Relaxed surfaces of ScTa2S6 (C2/m)

Miller indices refer to the conventional cell with roughly a = 18.4 Å, b = 3.5 Å, c = 8.5 Å, beta = 136.4°. A slab's termination, or an adsorbate's site, needn't be the most stable one. Unless it was free, the lattice is the bulk crystal's, which may come from another functional.

A (001) slab (18 S, 3 Sc and 6 Ta atoms), relaxed in r2SCAN+rVV10:
27
Lattice="3.459 0 0 1.7295 9.1596 0 0 0 29.5823" pbc="T T F"
S 3.459 8.029 7.439
S 3.459 2.123 7.483
S 1.729 5.047 7.48
Sc 0 0.001 8.922
Ta 3.459 6.145 8.882
Ta 1.729 3.015 8.985
S 1.729 1.122 10.414
S 3.459 4.111 10.383
S 1.729 7.044 10.376
S 3.459 2.063 13.339
S 1.729 5.043 13.308
S 3.459 8.289 13.342
Ta 1.729 3.153 14.746
Ta 3.459 0.03 14.836
Sc 3.459 6.171 14.791
S 1.729 1.119 16.243
S 3.459 4.053 16.24
S 1.729 7.299 16.274
S 3.459 2.06 19.168
S 1.729 5.298 19.206
S 3.459 8.231 19.2
Ta 3.459 0.167 20.597
Sc 1.729 3.181 20.66
Ta 3.459 6.197 20.701
S 1.729 1.059 22.099
S 3.459 4.313 22.143
S 1.729 7.295 22.102
